Relaxed point defects in Ti2Ge3Si (Pmma)

Each is one defect in a periodic cell, named by the atoms that it adds and removes. Nearby atoms may have rearranged, and its site needn't be the most stable one. Unless it was free, the lattice is the bulk crystal's, which may come from another functional.

One Ti vacancy (Ge48Si16Ti31), relaxed in r2SCAN:
95
Lattice="7.2783 -7.2206 0 14.5567 0 0 29.1133 0 14.2516" pbc="T T T"
Ge 10.008 -5.415 0.881
Ge 13.64 -5.415 0.886
Ge 17.293 -5.415 0.886
Ge 20.925 -5.415 0.881
Ge 6.371 -1.805 0.879
Ge 10.005 -1.805 0.879
Ge 13.649 -1.805 0.879
Ge 17.284 -1.805 0.879
Ti 15.466 -7.217 1.528
Ti 22.745 -7.22 1.526
Ti 8.188 -3.611 1.526
Ti 11.825 -3.608 1.529
Ti 15.466 -3.614 1.528
Ti 19.107 -3.608 1.529
Ti 4.547 -0.002 1.529
Ti 11.829 -0.002 1.529
Si 15.466 -5.415 3.555
Si 19.119 -5.415 3.572
Si 22.745 -5.415 3.566
Si 26.371 -5.415 3.572
Ge 13.639 -3.61 3.57
Ge 17.294 -3.61 3.57
Ge 20.931 -3.606 3.572
Ge 24.558 -3.606 3.572
Si 11.827 -1.805 3.566
Si 15.466 -1.807 3.558
Si 19.106 -1.805 3.566
Si 22.745 -1.803 3.558
Ge 10.015 0 3.57
Ge 13.653 -0.004 3.572
Ge 17.28 -0.004 3.572
Ge 20.918 0 3.57
Ti 17.301 -5.415 5.599
Ti 20.911 -5.415 5.594
Ti 24.578 -5.415 5.594
Ti 28.189 -5.415 5.599
Ti 13.659 -1.819 5.588
Ti 17.273 -1.819 5.588
Ti 20.938 -1.791 5.588
Ti 24.552 -1.791 5.588
Ge 30.023 -7.215 6.214
Ge 30.023 -3.616 6.214
Ge 22.745 -7.201 6.319
Ge 19.136 -3.592 6.297
Ge 22.745 -3.63 6.319
Ge 26.353 -3.592 6.297
Ge 19.075 -0.018 6.297
Ge 26.414 -0.018 6.297
Ge 28.213 -3.59 7.992
Ge 31.833 -3.59 7.992
Ge 20.935 -0.02 7.992
Ge 24.555 -0.02 7.992
Ge 24.503 -7.103 8.096
Ge 35.543 -7.103 8.096
Ge 20.987 -3.728 8.096
Ge 24.503 -3.728 8.096
Ti 26.384 -1.805 8.627
Ti 33.662 -1.805 8.627
Ti 26.397 -5.415 8.652
Ti 30.023 -5.415 8.659
Ti 33.649 -5.415 8.652
Ti 22.745 -1.835 8.65
Ti 30.023 -1.775 8.65
Ge 37.301 -7.17 10.623
Si 35.478 -5.415 10.638
Si 39.125 -5.415 10.638
Ge 37.301 -3.661 10.623
Si 28.205 -5.415 10.695
Si 31.842 -5.415 10.695
Ge 26.402 -3.601 10.68
Ge 30.023 -3.601 10.683
Ge 33.645 -3.601 10.68
Si 24.558 -1.811 10.687
Si 28.21 -1.8 10.687
Si 31.836 -1.8 10.687
Si 35.489 -1.811 10.687
Ge 22.745 -0.009 10.683
Ge 26.366 -0.009 10.68
Ge 33.68 -0.009 10.68
Ti 35.482 -7.215 12.701
Ti 39.12 -7.215 12.701
Ti 31.841 -3.609 12.722
Ti 35.482 -3.616 12.701
Ti 39.12 -3.616 12.701
Ti 42.762 -3.609 12.722
Ti 35.483 -0.001 12.722
Ti 39.119 -0.001 12.722
Ge 33.664 -5.415 13.349
Ge 40.939 -5.415 13.349
Ge 30.023 -1.794 13.339
Ge 37.301 -1.816 13.339
Ge 37.301 -5.415 13.352
Ge 44.58 -5.415 13.372
Ge 33.662 -1.805 13.355
Ge 40.941 -1.805 13.355

One Ge vacancy (Ge47Si16Ti32), relaxed in r2SCAN:
95
Lattice="7.2783 -7.2206 0 14.5567 0 0 29.1133 0 14.2516" pbc="T T T"
Ge 6.352 -1.805 0.847
Ge 13.679 -1.805 0.837
Ge 17.286 -1.805 0.849
Ge 10.012 -5.409 0.863
Ge 13.651 -5.417 0.897
Ge 17.292 -5.423 0.865
Ge 20.932 -5.415 0.9
Ge 10.014 -1.805 0.885
Ti 8.188 -3.603 1.539
Ti 11.839 -3.603 1.538
Ti 15.471 -3.611 1.53
Ti 19.111 -3.609 1.53
Ti 4.553 -0.001 1.53
Ti 8.188 -0.008 1.539
Ti 11.84 -0.008 1.538
Ti 15.471 0 1.53
Ge 24.569 -7.219 3.566
Si 15.471 -5.414 3.567
Si 19.11 -5.415 3.567
Si 22.75 -5.417 3.568
Si 26.389 -5.417 3.568
Ge 13.659 -3.607 3.573
Ge 17.291 -3.612 3.565
Ge 20.923 -3.608 3.574
Ge 24.57 -3.609 3.567
Si 11.838 -1.805 3.568
Si 15.476 -1.805 3.568
Si 19.106 -1.805 3.568
Si 22.745 -1.806 3.569
Ge 10.013 -0.002 3.567
Ge 13.66 -0.004 3.574
Ge 20.922 -0.003 3.575
Ti 17.291 -5.422 5.589
Ti 20.932 -5.417 5.606
Ti 24.568 -5.409 5.591
Ti 28.207 -5.415 5.606
Ti 13.654 -1.805 5.611
Ti 17.29 -1.805 5.594
Ti 20.928 -1.805 5.611
Ti 24.569 -1.805 5.6
Ge 30.026 -7.219 6.235
Ge 33.669 -7.219 6.236
Ge 22.748 -3.612 6.236
Ge 26.391 -3.612 6.241
Ge 19.085 -3.609 6.295
Ge 30.053 -3.607 6.296
Ge 15.501 -0.003 6.305
Ge 19.08 -0.002 6.303
Ge 28.224 -7.203 8.023
Ge 31.847 -7.215 8.011
Ge 35.47 -7.205 8.028
Ge 20.947 -3.633 8.024
Ge 24.568 -3.622 8.015
Ge 28.196 -3.625 8.028
Ge 31.846 -3.536 8.154
Ge 17.29 -0.076 8.183
Ti 29.947 -1.792 8.631
Ti 33.752 -1.809 8.613
Ti 26.381 -5.415 8.659
Ti 30.037 -5.416 8.657
Ti 33.658 -5.417 8.657
Ti 37.313 -5.428 8.67
Ti 22.751 -1.807 8.653
Ti 26.388 -1.807 8.654
Ge 30.029 -7.218 10.686
Si 39.1 -5.473 10.702
Si 28.207 -5.415 10.692
Si 31.851 -5.393 10.702
Si 35.504 -5.432 10.692
Ge 26.388 -3.614 10.686
Ge 37.309 -3.611 10.688
Ge 30.097 -3.542 10.696
Ge 33.604 -3.544 10.693
Si 24.572 -1.808 10.691
Si 28.255 -1.782 10.697
Si 35.474 -1.809 10.697
Ge 33.601 -0.073 10.692
Ge 26.387 0.001 10.685
Si 30.048 -0.024 10.692
Ti 35.496 -3.604 12.724
Ti 39.128 -3.612 12.722
Ti 42.757 -3.604 12.723
Ti 28.214 -0.006 12.711
Ti 35.496 -0.008 12.724
Ti 39.127 0 12.722
Ti 39.111 -7.148 12.754
Ti 31.851 -3.688 12.771
Ge 30.07 -1.806 13.231
Ge 33.627 -1.804 13.259
Ge 33.687 -5.428 13.359
Ge 37.291 -5.405 13.354
Ge 40.958 -5.41 13.355
Ge 44.569 -5.426 13.359
Ge 37.312 -1.806 13.364
Ge 40.943 -1.805 13.36

One Si vacancy (Ge48Si15Ti32), relaxed in r2SCAN:
95
Lattice="7.2783 -7.2206 0 14.5567 0 0 29.1133 0 14.2516" pbc="T T T"
Ge 13.651 -5.415 0.894
Ge 17.281 -5.415 0.894
Ge 6.352 -1.795 0.897
Ge 10.024 -1.795 0.897
Ge 13.63 -1.815 0.897
Ge 17.302 -1.815 0.897
Ge 9.968 -5.415 0.995
Ge 20.965 -5.415 0.995
Ti 11.836 -7.213 1.533
Ti 19.097 -7.213 1.533
Ti 11.836 -3.618 1.533
Ti 15.466 -3.61 1.533
Ti 19.097 -3.618 1.533
Ti 8.188 -3.535 1.484
Ti 15.466 -0.076 1.484
Ti 8.188 -0.001 1.533
Ge 20.992 -7.15 3.565
Ge 24.498 -7.15 3.565
Si 15.466 -5.415 3.565
Si 19.119 -5.415 3.561
Si 26.37 -5.415 3.561
Ge 20.992 -3.681 3.565
Ge 24.498 -3.681 3.565
Ge 13.648 -3.607 3.57
Ge 17.285 -3.607 3.57
Si 11.827 -1.805 3.564
Si 15.466 -1.78 3.553
Si 19.106 -1.805 3.564
Si 22.745 -1.83 3.553
Ge 10.007 -0.003 3.57
Ge 20.926 -0.003 3.57
Ti 17.285 -5.415 5.603
Ti 20.842 -5.415 5.648
Ti 24.648 -5.415 5.648
Ti 28.205 -5.415 5.603
Ti 13.656 -1.806 5.599
Ti 17.277 -1.806 5.599
Ti 20.934 -1.805 5.599
Ti 24.556 -1.805 5.599
Ge 22.745 -7.148 6.101
Ge 22.745 -3.683 6.101
Ge 19.09 -3.592 6.234
Ge 26.399 -3.592 6.234
Ge 30.023 -3.603 6.245
Ge 19.121 -0.019 6.234
Ge 22.745 -0.007 6.245
Ge 26.368 -0.019 6.234
Ge 24.539 -7.218 7.962
Ge 35.507 -7.218 7.962
Ge 20.951 -3.613 7.962
Ge 24.539 -3.613 7.962
Ge 28.202 -3.608 8.021
Ge 31.844 -3.608 8.021
Ge 20.924 -0.002 8.021
Ge 24.566 -0.002 8.021
Ti 26.384 -5.415 8.647
Ti 33.662 -5.415 8.647
Ti 30.023 -5.415 8.656
Ti 37.301 -5.415 8.666
Ti 22.745 -1.799 8.667
Ti 26.384 -1.805 8.652
Ti 30.023 -1.811 8.667
Ti 33.662 -1.805 8.652
Ge 30.023 -7.219 10.688
Ge 33.669 -7.218 10.683
Ge 40.934 -7.218 10.683
Si 28.199 -5.415 10.688
Si 31.847 -5.415 10.688
Si 35.486 -5.415 10.688
Si 39.117 -5.415 10.688
Ge 26.377 -3.613 10.683
Ge 30.023 -3.612 10.688
Ge 33.669 -3.613 10.683
Ge 37.301 -3.608 10.692
Si 24.564 -1.806 10.689
Si 28.204 -1.804 10.689
Si 31.842 -1.804 10.689
Si 35.482 -1.806 10.689
Ge 30.023 -0.002 10.692
Ti 42.754 -7.214 12.717
Ti 46.405 -7.214 12.717
Ti 31.848 -3.617 12.717
Ti 35.481 -3.611 12.726
Ti 39.122 -3.611 12.726
Ti 42.754 -3.617 12.717
Ti 28.203 0.001 12.726
Ti 31.844 0.001 12.726
Ge 33.683 -5.415 13.409
Ge 37.301 -5.415 13.398
Ge 40.92 -5.415 13.409
Ge 44.58 -5.415 13.37
Ge 30.023 -1.812 13.391
Ge 33.662 -1.805 13.356
Ge 37.301 -1.798 13.391
Ge 40.941 -1.805 13.356
